Relaxed surfaces of Cu2Fe3S10 (P1)

Miller indices refer to the conventional cell with roughly a = 5.6 Å, b = 5.6 Å, c = 27.8 Å, alpha = 89.8°, beta = 89.9°, gamma = 89.9°. A slab's termination, or an adsorbate's site, needn't be the most stable one. Unless it was free, the lattice is the bulk crystal's, which may come from another functional.

A (001) slab with N added as an adsorbate (8 Cu, 12 Fe, 1 N and 40 S atoms, net moment 0.2 μB), relaxed in RPBE with the first 52 atoms held:
61
Lattice="5.6096 0 0 0.007 5.6257 0 0 0 40.8356" pbc="T T F"
S 3.692 3.549 5.795
S 0.693 5.101 5.867
Cu 2.899 0.076 6.556
Fe 0.091 3.049 6.628
S 2.238 2.39 6.79
S 5.187 0.807 7.134
S 5.159 3.621 8.647
S 2.209 5.196 8.779
Fe 0.111 0.095 9.359
Cu 2.9 2.966 9.362
S 3.539 0.631 10.009
S 0.614 2.243 10.012
S 0.732 5.077 11.508
S 3.57 3.593 11.595
Fe 2.914 0.089 12.131
Fe 0.062 2.894 12.124
S 5.019 0.774 12.671
S 2.241 2.271 12.765
S 5.05 3.443 14.263
S 2.377 5.078 14.264
Cu 0.076 0.102 14.894
Fe 2.895 2.888 14.914
S 3.455 0.806 15.485
S 0.775 2.406 15.607
S 3.566 3.475 17.052
S 0.651 5.088 17.186
Cu 2.892 0.148 17.742
Fe 0.093 2.961 17.743
S 5.142 0.834 18.301
S 2.229 2.448 18.434
S 5.019 3.515 19.878
S 2.332 5.114 20.001
Cu 0.107 0.184 20.592
Fe 2.9 3.035 20.571
S 3.413 0.842 21.216
S 0.749 2.481 21.221
S 3.556 3.647 22.726
S 0.772 5.153 22.845
Fe 2.908 0.227 23.366
Fe 0.125 3.001 23.352
S 5.035 0.875 23.888
S 2.23 2.326 23.903
S 5.19 3.566 25.507
S 2.397 5.259 25.508
Cu 0.138 0.196 26.201
Cu 2.946 3.007 26.202
S 3.494 0.755 26.896
S 0.701 2.451 26.896
S 3.661 3.689 28.501
S 0.856 5.142 28.52
Fe 2.976 0.164 29.045
Fe 0.157 3.014 29.052
S 5.1 0.869 29.557
S 2.317 2.328 29.663
S 5.139 3.469 31.218
S 2.466 5.027 31.168
Cu 0.276 0.157 31.705
Fe 2.842 2.916 31.713
S 0.816 2.392 32.489
S 3.783 0.26 32.866
N 3.433 1.772 32.917

A (001) slab (8 Cu, 12 Fe and 40 S atoms, net moment 0.2 μB), relaxed in RPBE with the first 52 atoms held:
60
Lattice="5.6096 0 0 0.007 5.6257 0 0 0 40.8356" pbc="T T F"
S 3.692 3.549 5.795
S 0.693 5.101 5.867
Cu 2.899 0.076 6.556
Fe 0.091 3.049 6.628
S 2.238 2.39 6.79
S 5.187 0.807 7.134
S 5.159 3.621 8.647
S 2.209 5.196 8.779
Fe 0.111 0.095 9.359
Cu 2.9 2.966 9.362
S 3.539 0.631 10.009
S 0.614 2.243 10.012
S 0.732 5.077 11.508
S 3.57 3.593 11.595
Fe 2.914 0.089 12.131
Fe 0.062 2.894 12.124
S 5.019 0.774 12.671
S 2.241 2.271 12.765
S 5.05 3.443 14.263
S 2.377 5.078 14.264
Cu 0.076 0.102 14.894
Fe 2.895 2.888 14.914
S 3.455 0.806 15.485
S 0.775 2.406 15.607
S 3.566 3.475 17.052
S 0.651 5.088 17.186
Cu 2.892 0.148 17.742
Fe 0.093 2.961 17.743
S 5.142 0.834 18.301
S 2.229 2.448 18.434
S 5.019 3.515 19.878
S 2.332 5.114 20.001
Cu 0.107 0.184 20.592
Fe 2.9 3.035 20.571
S 3.413 0.842 21.216
S 0.749 2.481 21.221
S 3.556 3.647 22.726
S 0.772 5.153 22.845
Fe 2.908 0.227 23.366
Fe 0.125 3.001 23.352
S 5.035 0.875 23.888
S 2.23 2.326 23.903
S 5.19 3.566 25.507
S 2.397 5.259 25.508
Cu 0.138 0.196 26.201
Cu 2.946 3.007 26.202
S 3.494 0.755 26.896
S 0.701 2.451 26.896
S 3.661 3.689 28.501
S 0.856 5.142 28.52
Fe 2.976 0.164 29.045
Fe 0.157 3.014 29.052
S 5.111 0.867 29.546
S 2.342 2.331 29.664
S 5.165 3.491 31.292
S 2.464 5.113 31.251
Fe 2.947 2.864 31.693
Cu 0.173 0.227 31.754
S 3.596 0.807 32.498
S 0.947 2.394 32.495

A (001) slab (8 Cu, 12 Fe and 40 S atoms, net moment 0.6 μB), relaxed in RPBE with the first 30 atoms held:
60
Lattice="5.6096 0 0 0.007 5.6257 0 0 0 40.8356" pbc="T T F"
S 3.587 0.813 5.843
S 0.937 2.401 5.849
Cu 0.162 0.235 6.587
Fe 2.938 2.869 6.649
S 5.156 3.498 7.051
S 2.453 5.12 7.089
S 2.339 2.334 8.679
S 5.105 0.872 8.799
Fe 2.962 0.167 9.297
Fe 0.158 3.024 9.306
S 3.661 3.689 9.835
S 0.856 5.142 9.816
S 3.494 0.755 11.439
S 0.701 2.451 11.439
Cu 0.138 0.196 12.135
Cu 2.946 3.007 12.133
S 5.19 3.566 12.828
S 2.397 5.259 12.828
S 5.035 0.875 14.447
S 2.23 2.326 14.433
Fe 2.908 0.227 14.97
Fe 0.125 3.001 14.984
S 0.772 5.153 15.49
S 3.556 3.647 15.609
S 3.413 0.842 17.12
S 0.749 2.481 17.114
Cu 0.107 0.184 17.744
Fe 2.9 3.035 17.764
S 2.332 5.114 18.334
S 5.019 3.515 18.458
S 2.229 2.449 19.901
S 5.142 0.835 20.035
Cu 2.893 0.15 20.593
Fe 0.093 2.963 20.593
S 0.651 5.088 21.151
S 3.567 3.476 21.283
S 0.777 2.408 22.727
S 3.454 0.807 22.85
Cu 0.075 0.102 23.441
Fe 2.895 2.89 23.418
S 5.053 3.441 24.075
S 2.377 5.078 24.073
S 2.242 2.275 25.569
S 5.014 0.771 25.664
Fe 2.91 0.093 26.198
Fe 0.068 2.889 26.204
S 3.571 3.594 26.737
S 0.721 5.074 26.83
S 3.51 0.622 28.339
S 0.608 2.227 28.333
Cu 2.854 2.916 28.947
Fe 0.072 0.078 28.972
S 2.177 5.165 29.555
S 5.124 3.601 29.68
S 5.146 0.784 31.201
S 2.192 2.356 31.583
Fe 0.048 3.026 31.71
Cu 2.856 0.046 31.783
S 0.648 5.077 32.47
S 3.652 3.527 32.551

A (001) slab with CO2H added as an adsorbate (1 C, 16 Cu, 24 Fe, 1 H, 2 O and 80 S atoms, net moment 0.8 μB), relaxed in RPBE with the first 60 atoms held:
124
Lattice="-5.6026 5.6257 0 -5.6166 -5.6257 0 0 0 40.8356" pbc="T T F"
S -7.534 -2.077 5.796
S -7.527 3.549 5.796
S -10.533 -0.525 5.867
S -4.924 -0.525 5.867
Fe -5.525 -2.577 6.629
Cu -8.32 0.076 6.556
Cu -2.711 0.076 6.556
Fe -5.518 3.049 6.629
S -3.379 -3.235 6.791
S -3.372 2.391 6.791
S -6.04 -4.819 7.134
S -6.033 0.807 7.134
S -6.067 -2.005 8.647
S -6.06 3.621 8.647
S -9.017 -0.43 8.779
S -3.408 -0.43 8.779
Cu -8.326 -2.66 9.362
Cu -2.716 -2.66 9.362
Fe -11.109 0.095 9.359
Fe -5.499 0.095 9.359
S -5.003 -3.383 10.012
S -7.68 0.631 10.009
S -2.07 0.631 10.009
S -4.996 2.243 10.012
S -10.495 -0.548 11.508
S -4.885 -0.548 11.508
S -7.656 -2.032 11.595
S -2.046 -2.032 11.595
Fe -5.555 -2.732 12.124
Fe -8.305 0.089 12.131
Fe -2.695 0.089 12.131
Fe -5.548 2.894 12.124
S -6.207 -4.851 12.671
S -6.2 0.774 12.671
S -3.375 -3.354 12.765
S -3.368 2.271 12.765
S -6.176 -2.183 14.263
S -8.849 -0.548 14.264
S -3.24 -0.548 14.264
S -6.169 3.443 14.263
Cu -5.54 -5.524 14.894
Fe -8.332 -2.737 14.914
Cu -5.533 0.102 14.894
Fe -8.325 2.888 14.914
S -7.764 0.806 15.485
S -2.155 0.806 15.485
S -4.841 -3.219 15.607
S -4.834 2.406 15.607
S -7.66 -2.151 17.052
S -7.653 3.475 17.052
S -10.575 -0.538 17.186
S -4.966 -0.538 17.186
Fe -5.524 -2.664 17.743
Cu -8.327 0.148 17.742
Cu -2.717 0.148 17.742
Fe -5.517 2.961 17.743
S -6.084 -4.792 18.301
S -6.077 0.834 18.301
S -3.388 -3.178 18.434
S -3.381 2.448 18.434
S -6.207 -2.111 19.878
S -6.2 3.515 19.879
S -8.893 -0.511 20.001
S -3.283 -0.51 20.002
Cu -5.51 -5.442 20.59
Fe -8.326 -2.592 20.572
Fe -2.717 -2.591 20.571
Cu -5.503 0.184 20.591
S -4.868 -3.146 21.22
S -7.805 0.843 21.214
S -2.197 0.843 21.217
S -4.861 2.48 21.221
S -7.671 -1.978 22.726
S -2.062 -1.978 22.726
S -10.456 -0.475 22.843
S -4.846 -0.474 22.844
Fe -5.494 -2.624 23.352
Fe -8.314 0.227 23.365
Fe -2.704 0.228 23.371
Fe -5.486 3 23.354
S -6.192 -4.752 23.89
S -3.389 -3.299 23.902
S -6.186 0.873 23.89
S -3.381 2.327 23.908
S -6.041 -2.06 25.498
S -8.834 -0.366 25.497
S -3.227 -0.368 25.507
S -6.037 3.565 25.503
Cu -5.488 -5.434 26.191
Cu -8.287 -2.617 26.205
Cu -2.677 -2.614 26.196
Cu -5.477 0.197 26.197
S -4.928 -3.175 26.892
S -2.128 0.746 26.908
S -7.739 0.757 26.889
S -4.928 2.452 26.906
S -7.571 -1.932 28.478
S -1.978 -1.95 28.512
S -10.389 -0.485 28.5
S -4.775 -0.479 28.516
Fe -5.472 -2.602 28.998
Fe -8.27 0.17 29.001
Fe -2.663 0.165 29.037
Fe -5.47 3.021 29.036
S -6.132 -4.752 29.513
S -6.137 0.873 29.536
S -3.282 2.336 29.641
S -3.294 -3.277 29.653
S -6.043 -2.12 31.245
S -8.749 -0.47 31.214
S -3.148 -0.493 31.32
S -6.048 3.511 31.301
Fe -8.272 -2.734 31.646
Cu -5.423 -5.381 31.722
Cu -5.439 0.245 31.768
Fe -8.26 2.932 31.903
S -1.987 0.896 32.435
S -4.744 -3.223 32.504
S -7.641 0.789 32.515
S -4.628 2.417 32.454
C -2.271 -2.234 33.799
O -3.238 -1.457 34.413
O -6.893 3.04 34.441
H -2.915 -1.307 35.328

A (001) slab with CO2H added as an adsorbate (1 C, 16 Cu, 24 Fe, 1 H, 2 O and 80 S atoms, net moment 0.8 μB), relaxed in RPBE with the first 60 atoms held:
124
Lattice="-5.6026 5.6257 0 -5.6166 -5.6257 0 0 0 40.8356" pbc="T T F"
S -7.534 -2.077 5.796
S -7.527 3.549 5.796
S -10.533 -0.525 5.867
S -4.924 -0.525 5.867
Fe -5.525 -2.577 6.629
Cu -8.32 0.076 6.556
Cu -2.711 0.076 6.556
Fe -5.518 3.049 6.629
S -3.379 -3.235 6.791
S -3.372 2.391 6.791
S -6.04 -4.819 7.134
S -6.033 0.807 7.134
S -6.067 -2.005 8.647
S -6.06 3.621 8.647
S -9.017 -0.43 8.779
S -3.408 -0.43 8.779
Cu -8.326 -2.66 9.362
Cu -2.716 -2.66 9.362
Fe -11.109 0.095 9.359
Fe -5.499 0.095 9.359
S -5.003 -3.383 10.012
S -7.68 0.631 10.009
S -2.07 0.631 10.009
S -4.996 2.243 10.012
S -10.495 -0.548 11.508
S -4.885 -0.548 11.508
S -7.656 -2.032 11.595
S -2.046 -2.032 11.595
Fe -5.555 -2.732 12.124
Fe -8.305 0.089 12.131
Fe -2.695 0.089 12.131
Fe -5.548 2.894 12.124
S -6.207 -4.851 12.671
S -6.2 0.774 12.671
S -3.375 -3.354 12.765
S -3.368 2.271 12.765
S -6.176 -2.183 14.263
S -8.849 -0.548 14.264
S -3.24 -0.548 14.264
S -6.169 3.443 14.263
Cu -5.54 -5.524 14.894
Fe -8.332 -2.737 14.914
Cu -5.533 0.102 14.894
Fe -8.325 2.888 14.914
S -7.764 0.806 15.485
S -2.155 0.806 15.485
S -4.841 -3.219 15.607
S -4.834 2.406 15.607
S -7.66 -2.151 17.052
S -7.653 3.475 17.052
S -10.575 -0.538 17.186
S -4.966 -0.538 17.186
Fe -5.524 -2.664 17.743
Cu -8.327 0.148 17.742
Cu -2.717 0.148 17.742
Fe -5.517 2.961 17.743
S -6.084 -4.792 18.301
S -6.077 0.834 18.301
S -3.388 -3.178 18.434
S -3.381 2.448 18.434
S -6.206 -2.112 19.879
S -6.199 3.513 19.879
S -8.892 -0.512 20.002
S -3.283 -0.513 20.002
Cu -5.51 -5.444 20.591
Fe -8.326 -2.593 20.571
Fe -2.716 -2.594 20.572
Cu -5.503 0.182 20.591
S -4.867 -3.148 21.22
S -7.805 0.841 21.216
S -2.196 0.84 21.216
S -4.86 2.478 21.22
S -7.672 -1.982 22.726
S -2.061 -1.981 22.727
S -10.456 -0.478 22.844
S -4.846 -0.478 22.845
Fe -5.493 -2.63 23.354
Fe -8.315 0.222 23.37
Fe -2.703 0.225 23.368
Fe -5.484 2.998 23.354
S -6.193 -4.757 23.892
S -3.388 -3.302 23.907
S -6.185 0.869 23.892
S -3.381 2.323 23.904
S -6.045 -2.067 25.497
S -8.838 -0.376 25.501
S -3.218 -0.366 25.504
S -6.029 3.563 25.499
Cu -5.493 -5.435 26.206
Cu -8.289 -2.623 26.21
Cu -2.679 -2.62 26.2
Cu -5.474 0.187 26.194
S -4.938 -3.184 26.892
S -7.737 0.739 26.89
S -2.129 0.754 26.901
S -4.919 2.449 26.9
S -7.589 -1.961 28.505
S -1.958 -1.936 28.459
S -10.392 -0.482 28.53
S -4.782 -0.493 28.486
Fe -5.49 -2.608 29.014
Fe -8.264 0.168 29.016
Fe -5.466 3.035 29.012
Fe -2.67 0.13 29.063
S -6.125 0.871 29.504
S -6.155 -4.755 29.572
S -8.895 2.31 29.606
S -3.262 2.36 29.736
S -6.045 -2.126 31.237
S -3.167 -0.614 31.188
S -8.713 -0.468 31.243
S -6.048 3.533 31.238
Fe -8.303 2.866 31.586
Cu -10.969 0.216 31.7
Cu -5.356 0.201 31.692
Fe -8.253 -2.566 31.819
S -4.649 -3.256 32.407
S -7.557 0.871 32.443
S -4.71 2.412 32.466
S -2.042 1.14 33.232
O -7.781 -1.978 33.757
C -7.472 -3.099 34.25
O -7.054 -3.212 35.525
H -7.05 -2.311 35.906

A (001) slab with CO2H added as an adsorbate (1 C, 16 Cu, 24 Fe, 1 H, 2 O and 80 S atoms, net moment 0.8 μB), relaxed in RPBE with the first 60 atoms held:
124
Lattice="-5.6026 5.6257 0 -5.6166 -5.6257 0 0 0 40.8356" pbc="T T F"
S -7.534 -2.077 5.796
S -7.527 3.549 5.796
S -10.533 -0.525 5.867
S -4.924 -0.525 5.867
Fe -5.525 -2.577 6.629
Cu -8.32 0.076 6.556
Cu -2.711 0.076 6.556
Fe -5.518 3.049 6.629
S -3.379 -3.235 6.791
S -3.372 2.391 6.791
S -6.04 -4.819 7.134
S -6.033 0.807 7.134
S -6.067 -2.005 8.647
S -6.06 3.621 8.647
S -9.017 -0.43 8.779
S -3.408 -0.43 8.779
Cu -8.326 -2.66 9.362
Cu -2.716 -2.66 9.362
Fe -11.109 0.095 9.359
Fe -5.499 0.095 9.359
S -5.003 -3.383 10.012
S -7.68 0.631 10.009
S -2.07 0.631 10.009
S -4.996 2.243 10.012
S -10.495 -0.548 11.508
S -4.885 -0.548 11.508
S -7.656 -2.032 11.595
S -2.046 -2.032 11.595
Fe -5.555 -2.732 12.124
Fe -8.305 0.089 12.131
Fe -2.695 0.089 12.131
Fe -5.548 2.894 12.124
S -6.207 -4.851 12.671
S -6.2 0.774 12.671
S -3.375 -3.354 12.765
S -3.368 2.271 12.765
S -6.176 -2.183 14.263
S -8.849 -0.548 14.264
S -3.24 -0.548 14.264
S -6.169 3.443 14.263
Cu -5.54 -5.524 14.894
Fe -8.332 -2.737 14.914
Cu -5.533 0.102 14.894
Fe -8.325 2.888 14.914
S -7.764 0.806 15.485
S -2.155 0.806 15.485
S -4.841 -3.219 15.607
S -4.834 2.406 15.607
S -7.66 -2.151 17.052
S -7.653 3.475 17.052
S -10.575 -0.538 17.186
S -4.966 -0.538 17.186
Fe -5.524 -2.664 17.743
Cu -8.327 0.148 17.742
Cu -2.717 0.148 17.742
Fe -5.517 2.961 17.743
S -6.084 -4.792 18.301
S -6.077 0.834 18.301
S -3.388 -3.178 18.434
S -3.381 2.448 18.434
S -6.207 -2.112 19.879
S -6.2 3.514 19.879
S -8.893 -0.512 20.001
S -3.284 -0.512 20.002
Cu -5.511 -5.444 20.59
Fe -8.327 -2.593 20.572
Fe -2.717 -2.593 20.571
Cu -5.504 0.182 20.591
S -4.868 -3.147 21.22
S -7.806 0.841 21.215
S -2.197 0.841 21.217
S -4.862 2.479 21.221
S -7.673 -1.98 22.726
S -2.063 -1.98 22.726
S -10.458 -0.477 22.843
S -4.848 -0.477 22.844
Fe -5.495 -2.626 23.353
Fe -8.315 0.225 23.367
Fe -2.706 0.225 23.368
Fe -5.488 2.998 23.353
S -6.194 -4.755 23.889
S -3.39 -3.302 23.904
S -6.187 0.871 23.889
S -3.383 2.325 23.906
S -6.042 -2.062 25.499
S -8.835 -0.368 25.5
S -3.229 -0.373 25.504
S -6.039 3.56 25.502
Cu -5.488 -5.437 26.189
Cu -8.289 -2.621 26.203
Cu -2.681 -2.621 26.203
Cu -5.48 0.192 26.198
S -4.93 -3.178 26.897
S -2.13 0.742 26.9
S -7.739 0.753 26.896
S -4.928 2.446 26.899
S -1.977 -1.95 28.507
S -7.575 -1.938 28.478
S -10.388 -0.488 28.494
S -4.784 -0.483 28.518
Fe -5.48 -2.606 29.008
Fe -8.27 0.161 29.015
Fe -2.668 0.162 29.032
Fe -5.47 3.019 29.032
S -6.138 -4.757 29.503
S -6.137 0.864 29.544
S -3.288 2.329 29.64
S -3.286 -3.276 29.687
S -8.757 -0.49 31.215
S -6.067 -2.14 31.25
S -3.173 -0.489 31.275
S -6.043 3.506 31.255
Cu -5.44 -5.407 31.704
Fe -8.287 -2.753 31.655
Cu -5.449 0.223 31.814
Fe -8.299 2.923 31.82
S -2.005 0.864 32.424
S -4.756 -3.261 32.465
S -7.661 0.772 32.506
S -4.669 2.424 32.465
O -7.794 3.38 33.683
O -4.02 -1.027 34.353
C -2.924 -1.567 34.532
H -2.423 -1.509 35.525

A (001) slab with CO2H added as an adsorbate (1 C, 16 Cu, 24 Fe, 1 H, 2 O and 80 S atoms, net moment 0.8 μB), relaxed in RPBE with the first 60 atoms held:
124
Lattice="-5.6026 5.6257 0 -5.6166 -5.6257 0 0 0 40.8356" pbc="T T F"
S -7.534 -2.077 5.796
S -7.527 3.549 5.796
S -10.533 -0.525 5.867
S -4.924 -0.525 5.867
Fe -5.525 -2.577 6.629
Cu -8.32 0.076 6.556
Cu -2.711 0.076 6.556
Fe -5.518 3.049 6.629
S -3.379 -3.235 6.791
S -3.372 2.391 6.791
S -6.04 -4.819 7.134
S -6.033 0.807 7.134
S -6.067 -2.005 8.647
S -6.06 3.621 8.647
S -9.017 -0.43 8.779
S -3.408 -0.43 8.779
Cu -8.326 -2.66 9.362
Cu -2.716 -2.66 9.362
Fe -11.109 0.095 9.359
Fe -5.499 0.095 9.359
S -5.003 -3.383 10.012
S -7.68 0.631 10.009
S -2.07 0.631 10.009
S -4.996 2.243 10.012
S -10.495 -0.548 11.508
S -4.885 -0.548 11.508
S -7.656 -2.032 11.595
S -2.046 -2.032 11.595
Fe -5.555 -2.732 12.124
Fe -8.305 0.089 12.131
Fe -2.695 0.089 12.131
Fe -5.548 2.894 12.124
S -6.207 -4.851 12.671
S -6.2 0.774 12.671
S -3.375 -3.354 12.765
S -3.368 2.271 12.765
S -6.176 -2.183 14.263
S -8.849 -0.548 14.264
S -3.24 -0.548 14.264
S -6.169 3.443 14.263
Cu -5.54 -5.524 14.894
Fe -8.332 -2.737 14.914
Cu -5.533 0.102 14.894
Fe -8.325 2.888 14.914
S -7.764 0.806 15.485
S -2.155 0.806 15.485
S -4.841 -3.219 15.607
S -4.834 2.406 15.607
S -7.66 -2.151 17.052
S -7.653 3.475 17.052
S -10.575 -0.538 17.186
S -4.966 -0.538 17.186
Fe -5.524 -2.664 17.743
Cu -8.327 0.148 17.742
Cu -2.717 0.148 17.742
Fe -5.517 2.961 17.743
S -6.084 -4.792 18.301
S -6.077 0.834 18.301
S -3.388 -3.178 18.434
S -3.381 2.448 18.434
S -6.207 -2.112 19.879
S -6.2 3.513 19.878
S -8.893 -0.512 20.001
S -3.284 -0.512 20.002
Cu -5.51 -5.443 20.59
Fe -8.326 -2.593 20.572
Fe -2.717 -2.593 20.571
Cu -5.503 0.182 20.591
S -4.868 -3.147 21.221
S -7.806 0.841 21.216
S -2.197 0.841 21.217
S -4.861 2.478 21.22
S -7.672 -1.98 22.727
S -2.063 -1.981 22.725
S -10.457 -0.477 22.843
S -4.847 -0.477 22.845
Fe -5.493 -2.627 23.354
Fe -8.315 0.225 23.367
Fe -2.704 0.225 23.369
Fe -5.488 2.999 23.351
S -6.193 -4.755 23.89
S -3.389 -3.302 23.904
S -6.187 0.871 23.89
S -3.382 2.325 23.905
S -6.039 -2.067 25.505
S -8.836 -0.368 25.503
S -3.223 -0.373 25.506
S -6.037 3.564 25.497
Cu -5.485 -5.436 26.198
Cu -8.283 -2.622 26.199
Cu -2.68 -2.621 26.207
Cu -5.477 0.19 26.194
S -4.928 -3.183 26.906
S -2.122 0.742 26.903
S -7.74 0.753 26.897
S -4.923 2.449 26.887
S -1.975 -1.951 28.504
S -7.57 -1.937 28.482
S -10.393 -0.48 28.522
S -4.776 -0.492 28.503
Fe -5.472 -2.611 29.027
Fe -8.271 0.165 29.021
Fe -2.66 0.161 29.035
Fe -5.47 3.015 29.016
S -6.133 -4.763 29.548
S -6.133 0.862 29.516
S -3.284 2.335 29.627
S -3.277 -3.271 29.705
S -8.763 -0.474 31.225
S -6.048 3.482 31.216
S -6.05 -2.128 31.26
S -3.155 -0.484 31.269
Fe -8.298 -2.742 31.64
Cu -5.447 0.208 31.734
Fe -8.223 2.945 31.821
Cu -5.446 -5.423 31.87
S -2.047 0.914 32.422
S -4.666 2.381 32.399
S -4.743 -3.204 32.521
S -7.629 0.776 32.494
O -2.285 -2.241 33.757
O -5.964 4.63 34.057
C -6.977 4.011 34.436
H -7.186 3.955 35.529
